Relaxed structures: P4/nmm LaOCl(001) on C2/m Ga2O3(100)

2 cells of LaOCl(001) on 2 of Ga2O3(100), with [1-10] along [001]; the film is strained by +4.9% and +0.2% in the plane and −2.6% along its normal. The learned potential PET-MAD placed the film on the substrate, for up to three pairs of terminations. DFT then relaxed up to 6 Å on each side of the interface, with the rest of the substrate held and the rest of the film rigid, and the same atoms of each slab alone.

The interface (12 Cl, 32 Ga, 12 La and 60 O atoms), relaxed in r2SCAN+rVV10:
116
Lattice="0 5.807 0 -6.0793 0 0 0 0 56" pbc="T T F"
O -4.562 1.219 6.601
O -1.522 1.219 6.601
O -4.56 4.522 6.62
O -1.52 4.522 6.62
Ga -3.042 5.777 6.878
Ga -0.002 5.777 6.878
Ga -4.56 2.866 7.479
Ga -1.52 2.866 7.479
O -3.04 2.854 8.541
O 0 2.854 8.541
O -3.04 5.8 8.769
O 0 5.8 8.769
Ga -4.559 5.769 9.784
Ga -1.52 5.769 9.784
Ga -3.042 2.958 10.49
Ga -0.002 2.958 10.49
O -4.561 4.153 10.625
O -1.522 4.153 10.625
O -4.561 1.573 10.694
O -1.521 1.573 10.694
O -3.04 2.749 12.513
O 0 2.749 12.513
O -3.04 0.141 12.601
O 0 0.141 12.601
Ga -4.559 1.353 12.681
Ga -1.52 1.353 12.681
Ga -3.04 4.341 13.489
Ga 0 4.341 13.489
O -4.559 4.299 14.528
O -1.52 4.299 14.528
O -4.559 1.485 14.612
O -1.52 1.485 14.612
Ga -3.04 1.442 15.65
Ga 0 1.442 15.65
Ga -4.559 4.431 16.458
Ga -1.52 4.431 16.458
O -3.04 5.643 16.538
O 0 5.643 16.538
O -3.04 3.035 16.626
O 0 3.035 16.626
O -4.559 1.599 18.543
O -1.52 1.599 18.543
O -4.559 4.206 18.455
O -1.52 4.206 18.455
Ga -3.04 2.811 18.623
Ga 0 2.811 18.623
Ga -4.559 5.799 19.43
Ga -1.52 5.799 19.43
O -3.04 5.756 20.469
O 0 5.756 20.469
O -3.04 2.943 20.553
O 0 2.943 20.553
Ga -4.559 2.9 21.592
Ga -1.52 2.9 21.592
Ga -3.04 0.081 22.399
Ga 0 0.081 22.399
O -4.559 1.293 22.479
O -1.52 1.293 22.479
O -4.559 4.492 22.567
O -1.52 4.492 22.567
O -3.037 5.663 24.387
O -0.007 5.663 24.387
O -3.037 3.08 24.456
O -0.007 3.081 24.456
Ga -4.561 4.274 24.57
Ga -1.522 4.281 24.576
Ga -3.024 1.467 25.302
Ga -0.019 1.467 25.302
O -4.561 1.434 26.288
O -1.522 1.436 26.347
O -4.561 4.383 26.508
O -1.52 4.382 26.525
Ga -6.073 4.369 27.571
Ga -3.048 4.369 27.57
Ga -4.56 1.458 28.154
Ga -1.52 1.46 28.272
O -6.065 2.721 28.437
O -3.055 2.721 28.437
O -6.066 0.201 28.457
O -3.054 0.201 28.457
Cl -1.52 1.475 30.986
Cl -4.56 4.368 31.041
La -4.561 1.471 32.323
La -1.521 4.374 32.31
O -3.033 0.024 33.479
O -0.009 0.024 33.479
O -3.033 2.917 33.481
O -0.009 2.917 33.481
La -4.561 4.374 34.623
La -1.521 1.471 34.652
Cl -4.561 1.471 35.946
Cl -1.521 4.374 35.946
Cl -1.521 1.473 37.717
Cl -4.561 4.376 37.717
La -4.564 1.473 39.025
La -1.525 4.377 39.025
O -3.045 0.021 40.188
O -0.007 0.022 40.184
O -3.046 2.925 40.184
O -0.005 2.925 40.188
La -1.523 1.475 41.346
La -4.563 4.378 41.346
Cl -4.561 1.471 42.656
Cl -1.521 4.374 42.656
Cl -1.521 1.473 44.426
Cl -4.561 4.376 44.426
La -4.566 1.475 45.76
La -1.526 4.379 45.76
O -3.042 0.022 46.913
O -0.005 0.023 46.912
O -3.045 2.926 46.912
O -0.002 2.926 46.913
La -1.523 1.476 48.073
La -4.563 4.379 48.073
Cl -4.565 1.472 49.459
Cl -1.525 4.375 49.459

The strained slab of P4/nmm LaOCl(001) alone (12 Cl, 12 La and 12 O atoms), relaxed in r2SCAN+rVV10:
36
Lattice="0 5.807 0 -6.0793 0 0 0 0 32" pbc="T T F"
Cl -1.526 1.472 6.75
Cl -4.56 4.375 6.75
La -4.56 1.475 8.121
La -1.523 4.378 8.121
O -3.042 0.022 9.284
O -0.003 0.021 9.283
O -3.042 2.925 9.284
O -0.002 2.925 9.283
La -1.521 1.474 10.445
La -4.563 4.378 10.445
Cl -4.561 1.472 11.761
Cl -1.522 4.376 11.761
Cl -1.521 1.474 13.532
Cl -4.561 4.378 13.532
La -4.565 1.474 14.84
La -1.525 4.378 14.84
O -3.046 0.022 16.003
O -0.007 0.023 15.999
O -3.047 2.927 15.999
O -0.006 2.926 16.003
La -1.524 1.476 17.162
La -4.563 4.379 17.162
Cl -4.561 1.472 18.471
Cl -1.522 4.376 18.471
Cl -1.521 1.474 20.241
Cl -4.561 4.378 20.241
La -4.567 1.476 21.575
La -1.527 4.38 21.575
O -3.042 0.024 22.728
O -0.006 0.024 22.727
O -3.046 2.927 22.727
O -0.003 2.927 22.728
La -1.524 1.477 23.888
La -4.564 4.381 23.888
Cl -4.565 1.473 25.274
Cl -1.526 4.377 25.274
